Relaxed structures: Pna21 MgGeN2(010) on Pca21 Bi2MoO6(100)

3 cells of MgGeN2(010) on 1 of Bi2MoO6(100), with [100] along [001]; the film is strained by +4.5% and −0.3% in the plane and −1.1% along its normal. The learned potential PET-MAD placed the film on the substrate, for up to three pairs of terminations. DFT then relaxed up to 6 Å on each side of the interface, with the rest of the substrate held and the rest of the film rigid, and the same atoms of each slab alone.

The interface (28 Bi, 36 Ge, 36 Mg, 14 Mo, 72 N and 84 O atoms), relaxed in r2SCAN+rVV10:
270
Lattice="5.4732 0 0 0 16.1837 0 0 0 51.2" pbc="T T F"
O 1.624 3.781 6.542
O 3.43 8.178 6.649
O 3.705 16.052 6.74
O 3.981 12.137 6.921
O 0.824 13.597 7.223
O 3.804 5.355 7.251
Bi 5.026 7.144 7.381
Bi 5.065 1.064 7.785
O 0.509 10.443 7.809
Mo 2.658 4.096 7.853
Mo 5.419 12.181 7.872
Bi 2.826 14.689 8.071
O 3.338 2.436 8.25
Bi 2.803 9.565 8.156
O 1.557 4.737 9.088
O 1.487 16.095 9.073
O 4.358 8.046 9.202
O 1.954 12.257 9.182
O 1.628 8.136 9.294
O 4.222 16.116 9.391
O 4.722 12.564 9.501
O 4.208 4.489 9.739
O 0.53 2.418 10.108
O 3.418 10.359 10.394
Bi 2.562 1.271 10.469
Bi 0.109 9.263 10.606
Mo 0.1 4.115 10.737
Bi 2.722 6.794 10.736
Mo 2.841 12.104 10.68
Bi 5.439 14.885 10.851
O 3.192 13.905 11.059
O 0.62 5.869 11.153
O 2.038 3.732 11.823
O 1.507 11.815 11.806
O 1.528 0.029 11.965
O 4.361 8.111 11.988
O 4.282 0.02 12.105
O 1.613 8.12 12.094
O 4.769 3.781 12.293
O 4.203 11.854 12.39
O 3.339 5.826 13.121
O 0.512 13.889 13.051
Bi 0.076 6.828 13.328
Bi 2.755 14.916 13.31
Mo 2.839 4.055 13.376
Bi 0.018 1.268 13.537
Bi 2.813 9.356 13.518
Mo 0.102 12.129 13.471
O 0.602 10.358 13.726
O 3.249 2.294 13.795
O 1.467 4.33 14.456
O 2.032 12.403 14.553
O 1.545 16.163 14.741
O 1.613 8.064 14.831
O 4.35 8.064 14.752
O 4.282 16.163 14.842
O 4.769 12.403 15.031
O 4.203 4.33 15.127
O 0.512 2.294 15.788
O 3.339 10.358 15.858
Bi 2.755 1.268 16.047
Bi 0.076 9.356 16.065
Mo 2.839 12.129 16.113
Mo 0.102 4.055 16.208
Bi 2.813 6.828 16.256
Bi 0.018 14.916 16.274
O 0.602 5.826 16.463
O 3.249 13.889 16.532
O 1.467 11.854 17.193
O 2.032 3.781 17.29
O 1.545 0.02 17.478
O 4.35 8.12 17.49
O 4.282 0.02 17.579
O 1.613 8.12 17.568
O 4.769 3.781 17.768
O 4.203 11.854 17.865
O 0.512 13.889 18.526
O 3.339 5.826 18.595
Mo 2.839 4.055 18.85
Bi 0.076 6.828 18.802
Bi 2.755 14.916 18.784
Mo 0.102 12.129 18.945
Bi 0.018 1.268 19.011
Bi 2.813 9.356 18.993
O 0.602 10.358 19.2
O 3.249 2.294 19.27
O 1.467 4.33 19.93
O 2.032 12.403 20.027
O 4.339 8.049 20.191
O 1.553 16.167 20.29
O 4.292 16.172 20.317
O 1.626 8.071 20.376
O 4.831 12.438 20.497
O 4.2 4.365 20.561
O 3.384 10.328 21.145
O 0.419 2.33 21.39
Bi 5.424 9.427 21.482
Mo 2.943 12.152 21.538
Bi 2.735 1.278 21.589
Mo 5.434 4.069 21.791
Bi 2.74 6.848 21.75
Bi 0.004 14.983 21.764
O 3.37 13.898 21.933
O 0.536 5.816 22.013
O 1.719 11.858 22.711
O 4.268 8.091 22.857
O 4.226 0.119 22.992
O 4.539 11.629 22.998
O 1.805 3.801 23.06
O 1.541 0.101 23.207
O 4.407 3.861 23.213
O 1.664 8.025 23.356
O 0.451 13.851 24.081
Bi 0.027 6.884 24.273
Bi 2.976 9.611 24.346
Bi 5.441 1.338 24.442
Bi 2.9 14.848 24.381
Mo 5.287 12.251 24.519
Mo 2.619 4.013 24.652
O 3.136 5.798 24.661
O 3.199 2.237 24.971
O 0.964 11.019 25
O 0.664 4.068 25.118
O 4.961 8.833 25.23
O 3.645 12.262 25.321
O 4.819 15.734 25.543
N 2.186 15.364 26.426
N 2.365 9.477 26.465
Mg 2.575 1.213 26.637
Mg 2.611 6.361 26.625
Mg 2.258 11.748 26.599
N 2.535 4.246 26.662
Ge 0.615 8.989 26.669
N 0.45 12.905 26.704
Ge 0.476 14.779 26.693
N 0.584 1.872 26.845
N 0.695 7.114 26.805
Ge 0.793 3.698 26.887
N 5.314 9.999 28.027
Mg 3.291 14.602 28.144
N 5.371 4.54 28.216
Mg 3.417 9.131 28.185
Ge 5.18 11.927 28.154
Ge 5.265 1.063 28.325
Mg 3.507 3.742 28.345
Ge 5.338 6.416 28.282
N 3.382 12.418 28.307
N 5.236 15.386 28.263
N 3.505 1.652 28.427
N 3.566 6.993 28.371
N 0.692 12.392 29.709
N 0.764 1.653 29.806
N 0.785 7.044 29.78
Ge 2.525 1.046 29.905
Ge 2.56 6.468 29.881
Mg 0.652 9.222 29.852
Ge 2.494 11.846 29.85
Mg 0.64 14.532 29.906
Mg 0.711 3.767 29.959
N 2.612 4.578 30.009
N 2.605 9.949 29.971
N 2.566 15.344 29.996
N 3.262 1.868 31.407
N 3.273 7.266 31.399
N 3.233 12.653 31.372
Mg 5.185 1.086 31.501
Ge 3.327 3.76 31.511
Mg 5.185 6.48 31.501
Ge 3.327 9.155 31.511
Mg 5.185 11.875 31.501
Ge 3.327 14.549 31.511
N 5.111 4.326 31.622
N 5.111 9.721 31.622
N 5.111 15.115 31.622
N 2.374 4.327 33.026
N 2.374 9.721 33.026
N 2.374 15.116 33.026
Mg 2.449 1.086 33.149
Ge 0.59 3.76 33.139
Mg 2.449 6.481 33.149
Ge 0.59 9.155 33.139
Mg 2.449 11.876 33.149
Ge 0.59 14.549 33.139
N 0.51 1.871 33.254
N 0.51 7.266 33.254
N 0.51 12.66 33.254
N 5.322 4.562 34.653
N 5.322 9.957 34.653
N 5.322 15.351 34.653
Ge 5.265 1.058 34.771
Mg 3.396 3.777 34.767
Ge 5.265 6.453 34.771
Mg 3.396 9.171 34.767
Ge 5.265 11.847 34.771
Mg 3.396 14.566 34.767
N 3.489 1.619 34.891
N 3.489 7.013 34.891
N 3.489 12.408 34.891
N 0.752 1.619 36.282
N 0.752 7.013 36.282
N 0.752 12.408 36.282
Ge 2.528 1.057 36.402
Mg 0.66 3.778 36.405
Ge 2.528 6.451 36.402
Mg 0.66 9.172 36.405
Ge 2.528 11.846 36.402
Mg 0.66 14.567 36.405
N 2.586 4.561 36.518
N 2.586 9.956 36.518
N 2.586 15.351 36.518
N 3.247 1.87 37.919
N 3.247 7.265 37.919
N 3.247 12.659 37.919
Mg 5.185 1.086 38.023
Ge 3.327 3.76 38.033
Mg 5.185 6.48 38.023
Ge 3.327 9.155 38.033
Mg 5.185 11.875 38.023
Ge 3.327 14.549 38.033
N 5.111 4.326 38.144
N 5.111 9.721 38.144
N 5.111 15.115 38.144
N 2.374 4.327 39.548
N 2.374 9.721 39.548
N 2.374 15.116 39.548
Mg 2.449 1.086 39.671
Ge 0.59 3.76 39.661
Mg 2.449 6.481 39.671
Ge 0.59 9.155 39.661
Mg 2.449 11.876 39.671
Ge 0.59 14.549 39.661
N 0.51 1.871 39.776
N 0.51 7.266 39.776
N 0.51 12.66 39.776
Mg 3.404 3.785 41.246
N 5.337 4.564 41.178
Mg 3.404 9.179 41.246
N 5.337 9.958 41.178
Mg 3.404 14.574 41.246
N 5.337 15.353 41.178
Ge 5.263 1.059 41.29
Ge 5.263 6.453 41.29
Ge 5.263 11.848 41.29
N 3.482 1.63 41.402
N 3.482 7.024 41.402
N 3.482 12.419 41.402
N 0.742 1.625 42.814
N 0.742 7.019 42.814
N 0.742 12.414 42.814
Ge 2.517 1.086 42.922
Ge 2.517 6.481 42.922
Ge 2.517 11.875 42.922
Mg 0.695 3.771 42.981
N 2.565 4.59 43.032
Mg 0.695 9.166 42.981
N 2.565 9.984 43.032
Mg 0.695 14.561 42.981
N 2.565 15.379 43.032
Ge 3.605 3.683 44.239
Ge 3.605 9.077 44.239
Ge 3.605 14.472 44.239
N 3.311 1.912 44.379
N 3.311 7.306 44.379
N 3.311 12.701 44.379
Mg 5.129 0.977 44.491
Mg 5.129 6.371 44.491
Mg 5.129 11.766 44.491
N 5.143 4.373 44.666
N 5.143 9.768 44.666
N 5.143 15.162 44.666

The strained slab of Pna21 MgGeN2(010) alone (36 Ge, 36 Mg and 72 N atoms), relaxed in r2SCAN+rVV10:
144
Lattice="5.4732 0 0 0 16.1837 0 0 0 32" pbc="T T F"
N 2.435 4.377 6.917
N 2.435 9.771 6.917
N 2.435 15.166 6.917
Mg 2.429 0.987 7.081
Mg 2.429 6.381 7.081
Mg 2.429 11.776 7.081
N 0.607 1.911 7.212
N 0.607 7.305 7.212
N 0.607 12.7 7.212
Ge 0.893 3.686 7.339
Ge 0.893 9.08 7.339
Ge 0.893 14.475 7.339
Mg 3.452 3.771 8.599
N 5.323 4.586 8.555
Mg 3.452 9.166 8.599
N 5.323 9.981 8.555
Mg 3.452 14.561 8.599
N 5.323 15.375 8.555
Ge 5.282 1.083 8.662
Ge 5.282 6.478 8.662
Ge 5.282 11.873 8.662
N 3.504 1.63 8.77
N 3.504 7.024 8.77
N 3.504 12.419 8.77
N 0.767 1.628 10.19
N 0.767 7.023 10.19
N 0.767 12.418 10.19
Ge 2.549 1.057 10.291
Mg 0.69 3.782 10.33
Ge 2.549 6.451 10.291
Mg 0.69 9.177 10.33
Ge 2.549 11.846 10.291
Mg 0.69 14.571 10.33
N 2.625 4.559 10.405
N 2.625 9.953 10.405
N 2.625 15.348 10.405
N 3.279 1.867 11.806
N 3.279 7.261 11.806
N 3.279 12.656 11.806
Mg 5.207 1.085 11.916
Ge 3.349 3.759 11.926
Mg 5.207 6.479 11.916
Ge 3.349 9.153 11.926
Mg 5.207 11.874 11.916
Ge 3.349 14.548 11.926
N 5.133 4.325 12.037
N 5.133 9.72 12.037
N 5.133 15.114 12.037
N 2.396 4.325 13.441
N 2.396 9.72 13.441
N 2.396 15.114 13.441
Mg 2.471 1.085 13.564
Ge 0.612 3.759 13.554
Mg 2.471 6.48 13.564
Ge 0.612 9.153 13.554
Mg 2.471 11.874 13.564
Ge 0.612 14.548 13.554
N 0.532 1.87 13.669
N 0.532 7.264 13.669
N 0.532 12.659 13.669
N 5.344 4.561 15.068
N 5.344 9.955 15.068
N 5.344 15.35 15.068
Ge 5.287 1.057 15.186
Mg 3.418 3.776 15.182
Ge 5.287 6.451 15.186
Mg 3.418 9.17 15.182
Ge 5.287 11.846 15.186
Mg 3.418 14.565 15.182
N 3.51 1.617 15.306
N 3.51 7.012 15.306
N 3.51 12.407 15.306
N 0.774 1.618 16.697
N 0.774 7.012 16.697
N 0.774 12.407 16.697
Ge 2.55 1.056 16.817
Mg 0.682 3.776 16.82
Ge 2.55 6.45 16.817
Mg 0.682 9.171 16.82
Ge 2.55 11.845 16.817
Mg 0.682 14.566 16.82
N 2.607 4.56 16.933
N 2.607 9.955 16.933
N 2.607 15.349 16.933
N 3.268 1.869 18.334
N 3.268 7.264 18.334
N 3.268 12.658 18.334
Mg 5.207 1.085 18.438
Ge 3.349 3.759 18.448
Mg 5.207 6.479 18.438
Ge 3.349 9.153 18.448
Mg 5.207 11.874 18.438
Ge 3.349 14.548 18.448
N 5.133 4.325 18.559
N 5.133 9.72 18.559
N 5.133 15.114 18.559
N 2.396 4.325 19.963
N 2.396 9.72 19.963
N 2.396 15.114 19.963
Mg 2.471 1.085 20.086
Ge 0.612 3.759 20.076
Mg 2.471 6.48 20.086
Ge 0.612 9.153 20.076
Mg 2.471 11.874 20.086
Ge 0.612 14.548 20.076
N 0.532 1.87 20.191
N 0.532 7.264 20.191
N 0.532 12.659 20.191
N 5.358 4.563 21.593
N 5.358 9.957 21.593
N 5.358 15.352 21.593
Ge 5.285 1.058 21.705
Mg 3.426 3.783 21.662
Ge 5.285 6.452 21.705
Mg 3.426 9.178 21.662
Ge 5.285 11.847 21.705
Mg 3.426 14.573 21.662
N 3.503 1.629 21.817
N 3.503 7.023 21.817
N 3.503 12.418 21.817
N 0.764 1.623 23.229
N 0.764 7.018 23.229
N 0.764 12.413 23.229
Ge 2.539 1.085 23.337
Ge 2.539 6.479 23.337
Ge 2.539 11.874 23.337
Mg 0.717 3.77 23.396
N 2.587 4.588 23.447
Mg 0.717 9.165 23.396
N 2.587 9.983 23.447
Mg 0.717 14.559 23.396
N 2.587 15.377 23.447
Ge 3.627 3.681 24.654
Ge 3.627 9.076 24.654
Ge 3.627 14.47 24.654
N 3.333 1.911 24.794
N 3.333 7.305 24.794
N 3.333 12.7 24.794
Mg 5.15 0.976 24.906
Mg 5.15 6.37 24.906
Mg 5.15 11.765 24.906
N 5.165 4.372 25.081
N 5.165 9.766 25.081
N 5.165 15.161 25.081

The interface (28 Bi, 36 Ge, 36 Mg, 14 Mo, 72 N and 84 O atoms), relaxed in r2SCAN+rVV10:
270
Lattice="5.4732 0 0 0 16.1837 0 0 0 51.2" pbc="T T F"
O 1.624 3.781 6.563
O 3.43 8.178 6.67
O 3.705 16.052 6.761
O 3.981 12.137 6.942
O 0.824 13.597 7.244
O 3.804 5.355 7.273
Bi 5.026 7.144 7.403
Bi 5.065 1.064 7.806
O 0.509 10.443 7.83
Mo 2.658 4.096 7.875
Mo 5.419 12.181 7.894
Bi 2.826 14.689 8.092
Bi 2.803 9.565 8.178
O 3.338 2.436 8.271
O 1.557 4.737 9.11
O 1.487 16.095 9.094
O 4.358 8.046 9.223
O 1.954 12.257 9.203
O 1.628 8.136 9.315
O 4.222 16.116 9.412
O 4.722 12.564 9.523
O 4.208 4.489 9.76
O 0.53 2.418 10.129
O 3.418 10.359 10.415
Bi 2.562 1.271 10.49
Bi 0.109 9.263 10.627
Mo 2.841 12.104 10.702
Mo 0.1 4.115 10.759
Bi 2.722 6.794 10.757
Bi 5.439 14.885 10.872
O 3.192 13.905 11.08
O 0.62 5.869 11.174
O 2.038 3.732 11.844
O 1.507 11.815 11.828
O 1.528 0.029 11.987
O 4.361 8.111 12.009
O 4.282 0.02 12.127
O 1.613 8.12 12.115
O 4.769 3.781 12.315
O 4.203 11.854 12.412
O 3.339 5.826 13.142
O 0.512 13.889 13.073
Bi 0.076 6.828 13.35
Bi 2.755 14.916 13.331
Mo 2.839 4.055 13.397
Bi 2.813 9.356 13.54
Mo 0.102 12.129 13.492
Bi 0.018 1.268 13.558
O 0.602 10.358 13.747
O 3.249 2.294 13.817
O 1.467 4.33 14.478
O 2.032 12.403 14.575
O 4.35 8.064 14.774
O 1.545 16.163 14.763
O 1.613 8.064 14.853
O 4.282 16.163 14.864
O 4.203 4.33 15.149
O 4.769 12.403 15.052
O 0.512 2.294 15.81
O 3.339 10.358 15.88
Bi 2.755 1.268 16.068
Bi 0.076 9.356 16.087
Mo 2.839 12.129 16.134
Mo 0.102 4.055 16.229
Bi 2.813 6.828 16.277
Bi 0.018 14.916 16.295
O 0.602 5.826 16.484
O 3.249 13.889 16.554
O 1.467 11.854 17.215
O 2.032 3.781 17.312
O 1.545 0.02 17.5
O 4.35 8.12 17.511
O 4.282 0.02 17.601
O 1.613 8.12 17.59
O 4.769 3.781 17.789
O 4.203 11.854 17.886
O 0.512 13.889 18.547
O 3.339 5.826 18.617
Bi 0.076 6.828 18.824
Bi 2.755 14.916 18.805
Mo 2.839 4.055 18.871
Bi 0.018 1.268 19.033
Bi 2.813 9.356 19.014
Mo 0.102 12.129 18.966
O 0.602 10.358 19.221
O 3.249 2.294 19.291
O 1.467 4.33 19.952
O 2.032 12.403 20.049
O 1.595 8.008 20.238
O 1.548 16.175 20.227
O 4.359 8.015 20.354
O 4.292 16.154 20.38
O 4.8 12.394 20.526
O 4.199 4.344 20.644
O 3.346 10.3 21.231
O 0.412 2.261 21.25
Bi 2.737 1.344 21.526
Bi 2.702 6.735 21.592
Bi 0.02 9.425 21.582
Mo 2.873 12.103 21.594
Mo 0.027 3.976 21.796
Bi 5.448 15.003 21.805
O 0.657 5.717 22.052
O 3.347 13.8 22.085
O 1.606 11.733 22.732
O 1.54 0.172 22.92
O 1.666 8.11 22.897
O 1.845 3.444 22.981
O 4.304 0.105 23.217
O 4.409 11.491 23.185
O 4.566 3.705 23.267
O 4.592 8.482 23.528
O 2.976 5.71 23.859
O 0.455 13.655 24.197
Bi 0.442 6.888 24.304
Bi 0.269 1.385 24.359
Bi 2.841 9.584 24.386
Bi 2.699 15.019 24.47
Mo 2.564 4.135 24.555
Mo 5.228 12.128 24.636
O 3.347 12.584 25.117
O 2.923 2.28 25.194
O 0.923 4.423 25.199
O 0.675 10.669 25.207
O 0.956 15.925 25.442
O 2.32 7.707 25.466
N 3.343 4.872 26.383
N 3.486 15.704 26.47
N 3.441 10.175 26.585
Mg 5.334 14.875 26.633
Ge 3.432 1.337 26.701
Mg 5.188 4.042 26.67
Ge 3.324 6.718 26.652
N 5.09 7.367 26.7
Mg 5.341 9.469 26.658
N 5.144 1.997 26.819
Ge 3.456 11.973 26.828
N 5.184 12.71 26.802
N 2.418 1.935 28.123
N 2.445 12.744 28.13
Ge 0.66 1.329 28.238
Mg 2.511 4.078 28.18
Ge 0.611 6.725 28.217
N 2.402 7.233 28.18
Mg 2.57 9.356 28.242
Mg 2.581 14.899 28.181
Ge 0.707 12.101 28.268
N 0.569 4.848 28.355
N 0.672 10.223 28.398
N 0.642 15.627 28.402
N 5.373 7.529 29.743
N 5.409 2.131 29.769
N 5.412 12.917 29.751
Mg 3.472 1.362 29.864
Ge 5.328 4.015 29.872
Mg 3.46 6.705 29.887
Ge 5.338 9.418 29.879
Mg 3.484 12.145 29.89
Ge 5.348 14.821 29.879
N 3.544 4.576 29.976
N 3.562 9.996 29.991
N 3.563 15.382 29.987
N 0.815 4.595 31.38
N 0.818 9.979 31.39
N 0.819 15.372 31.4
Mg 0.736 1.348 31.508
Ge 2.595 4.021 31.498
Mg 0.736 6.742 31.508
Ge 2.595 9.416 31.498
Mg 0.736 12.137 31.508
Ge 2.595 14.811 31.498
N 2.675 2.132 31.613
N 2.675 7.527 31.613
N 2.675 12.921 31.613
N 3.337 4.823 33.012
N 3.337 10.218 33.012
N 3.337 15.613 33.012
Ge 3.393 1.319 33.13
Mg 5.263 4.038 33.126
Ge 3.393 6.714 33.13
Mg 5.263 9.433 33.126
Ge 3.393 12.109 33.13
Mg 5.263 14.828 33.126
N 5.17 1.88 33.25
N 5.17 7.275 33.25
N 5.17 12.669 33.25
N 2.434 1.88 34.641
N 2.434 7.275 34.641
N 2.434 12.669 34.641
Ge 0.657 1.318 34.761
Mg 2.526 4.039 34.764
Ge 0.657 6.713 34.761
Mg 2.526 9.434 34.764
Ge 0.657 12.107 34.761
Mg 2.526 14.828 34.764
N 0.6 4.823 34.877
N 0.6 10.217 34.877
N 0.6 15.612 34.877
N 5.412 2.132 36.278
N 5.412 7.526 36.278
N 5.412 12.921 36.278
Mg 3.473 1.347 36.382
Ge 5.331 4.021 36.392
Mg 3.473 6.742 36.382
Ge 5.331 9.416 36.392
Mg 3.473 12.136 36.382
Ge 5.331 14.811 36.392
N 3.548 4.588 36.503
N 3.548 9.982 36.503
N 3.548 15.377 36.503
N 0.812 4.588 37.907
N 0.812 9.982 37.907
N 0.812 15.377 37.907
Mg 0.736 1.348 38.03
Ge 2.595 4.021 38.02
Mg 0.736 6.742 38.03
Ge 2.595 9.416 38.02
Mg 0.736 12.137 38.03
Ge 2.595 14.811 38.02
N 2.675 2.132 38.135
N 2.675 7.527 38.135
N 2.675 12.921 38.135
N 3.337 4.823 39.534
N 3.337 10.218 39.534
N 3.337 15.613 39.534
Mg 5.263 4.038 39.648
Mg 5.263 9.433 39.648
Mg 5.263 14.828 39.648
Ge 3.393 1.319 39.652
Ge 3.393 6.714 39.652
Ge 3.393 12.109 39.652
N 5.17 1.88 39.772
N 5.17 7.275 39.772
N 5.17 12.669 39.772
N 2.438 1.88 41.165
Mg 2.515 4.04 41.25
N 2.438 7.275 41.165
Mg 2.515 9.435 41.25
N 2.438 12.669 41.165
Mg 2.515 14.83 41.25
Ge 0.656 1.312 41.278
Ge 0.656 6.707 41.278
Ge 0.656 12.102 41.278
N 0.578 4.815 41.395
N 0.578 10.21 41.395
N 0.578 15.604 41.395
N 5.398 2.118 42.804
N 5.398 7.513 42.804
N 5.398 12.907 42.804
Mg 3.484 1.318 42.946
Ge 5.32 4.004 42.923
Mg 3.484 6.712 42.946
Ge 5.32 9.399 42.923
Mg 3.484 12.107 42.946
Ge 5.32 14.794 42.923
N 3.555 4.6 43.045
N 3.555 9.995 43.045
N 3.555 15.389 43.045
Ge 2.424 3.774 44.24
Ge 2.424 9.168 44.24
Ge 2.424 14.563 44.24
N 0.832 4.621 44.372
N 0.832 10.015 44.372
N 0.832 15.41 44.372
Mg 0.846 1.255 44.48
Mg 0.846 6.649 44.48
Mg 0.846 12.044 44.48
N 2.648 2.1 44.632
N 2.648 7.494 44.632
N 2.648 12.889 44.632

The strained slab of Pna21 MgGeN2(010) alone (36 Ge, 36 Mg and 72 N atoms), relaxed in r2SCAN+rVV10:
144
Lattice="5.4732 0 0 0 16.1837 0 0 0 32" pbc="T T F"
N 3.398 4.733 6.936
N 3.398 10.127 6.936
N 3.398 15.522 6.936
Mg 5.204 3.893 7.086
Mg 5.204 9.287 7.086
Mg 5.204 14.682 7.086
N 5.205 1.867 7.212
N 5.205 7.261 7.212
N 5.205 12.656 7.212
Ge 3.608 1.018 7.321
Ge 3.608 6.412 7.321
Ge 3.608 11.807 7.321
N 2.478 1.839 8.528
N 2.478 7.234 8.528
N 2.478 12.628 8.528
Mg 2.559 3.95 8.618
Mg 2.559 9.344 8.618
Mg 2.559 14.739 8.618
Ge 0.717 1.238 8.656
Ge 0.716 6.633 8.656
Ge 0.717 12.028 8.656
N 0.645 4.744 8.772
N 0.645 10.138 8.772
N 0.645 15.533 8.772
N 5.462 2.046 10.189
N 5.462 7.441 10.189
N 5.462 12.835 10.189
Mg 3.525 1.271 10.314
Ge 5.378 3.94 10.292
Mg 3.525 6.665 10.314
Ge 5.378 9.334 10.292
Mg 3.525 12.06 10.314
Ge 5.378 14.729 10.292
N 3.593 4.508 10.407
N 3.593 9.903 10.407
N 3.593 15.297 10.407
N 0.86 4.515 11.805
N 0.86 9.909 11.805
N 0.86 15.304 11.805
Mg 0.781 1.274 11.934
Ge 2.64 3.947 11.924
Mg 0.781 6.668 11.934
Ge 2.64 9.342 11.924
Mg 0.781 12.063 11.934
Ge 2.64 14.737 11.924
N 2.72 2.058 12.039
N 2.72 7.453 12.039
N 2.72 12.847 12.039
N 3.381 4.749 13.438
N 3.381 10.144 13.438
N 3.381 15.539 13.438
Ge 3.438 1.245 13.556
Mg 5.308 3.964 13.552
Ge 3.438 6.64 13.556
Mg 5.308 9.359 13.552
Ge 3.438 12.034 13.556
Mg 5.308 14.753 13.552
N 5.215 1.806 13.676
N 5.215 7.201 13.676
N 5.215 12.595 13.676
N 2.478 1.806 15.067
N 2.478 7.201 15.067
N 2.478 12.595 15.067
Ge 0.702 1.244 15.187
Mg 2.57 3.965 15.19
Ge 0.702 6.639 15.187
Mg 2.57 9.36 15.19
Ge 0.702 12.033 15.187
Mg 2.57 14.754 15.19
N 0.645 4.749 15.303
N 0.645 10.143 15.303
N 0.645 15.538 15.303
N 5.457 2.058 16.704
N 5.457 7.452 16.704
N 5.457 12.847 16.704
Mg 3.518 1.273 16.808
Ge 5.376 3.947 16.818
Mg 3.518 6.668 16.808
Ge 5.376 9.342 16.818
Mg 3.518 12.062 16.808
Ge 5.376 14.737 16.818
N 3.593 4.514 16.929
N 3.593 9.908 16.929
N 3.593 15.303 16.929
N 0.856 4.514 18.333
N 0.856 9.908 18.333
N 0.856 15.303 18.333
Ge 2.64 3.947 18.445
Ge 2.64 9.342 18.445
Ge 2.64 14.737 18.445
Mg 0.781 1.274 18.456
Mg 0.781 6.668 18.456
Mg 0.781 12.063 18.456
N 2.72 2.058 18.561
N 2.72 7.453 18.561
N 2.72 12.847 18.561
N 3.381 4.749 19.959
N 3.381 10.144 19.959
N 3.381 15.539 19.959
Ge 3.438 1.245 20.078
Mg 5.308 3.964 20.074
Ge 3.438 6.64 20.078
Mg 5.308 9.359 20.074
Ge 3.438 12.034 20.078
Mg 5.308 14.753 20.074
N 5.215 1.806 20.198
N 5.215 7.201 20.198
N 5.215 12.595 20.198
N 2.483 1.806 21.591
N 2.483 7.201 21.591
N 2.483 12.595 21.591
Ge 0.701 1.238 21.704
Mg 2.559 3.966 21.675
Ge 0.701 6.633 21.704
Mg 2.559 9.361 21.675
Ge 0.701 12.027 21.704
Mg 2.559 14.755 21.675
N 0.623 4.741 21.821
N 0.623 10.135 21.821
N 0.623 15.53 21.821
N 5.443 2.044 23.23
N 5.443 7.439 23.23
N 5.443 12.833 23.23
Ge 5.365 3.93 23.349
Ge 5.365 9.325 23.349
Ge 5.365 14.72 23.349
Mg 3.529 1.244 23.371
Mg 3.529 6.638 23.371
Mg 3.529 12.033 23.371
N 3.6 4.526 23.471
N 3.6 9.92 23.471
N 3.6 15.315 23.471
Ge 2.469 3.7 24.666
Ge 2.469 9.094 24.666
Ge 2.469 14.489 24.666
N 0.877 4.547 24.798
N 0.877 9.941 24.798
N 0.877 15.336 24.798
Mg 0.891 1.181 24.905
Mg 0.891 6.575 24.905
Mg 0.891 11.97 24.905
N 2.692 2.026 25.057
N 2.692 7.42 25.057
N 2.692 12.815 25.057
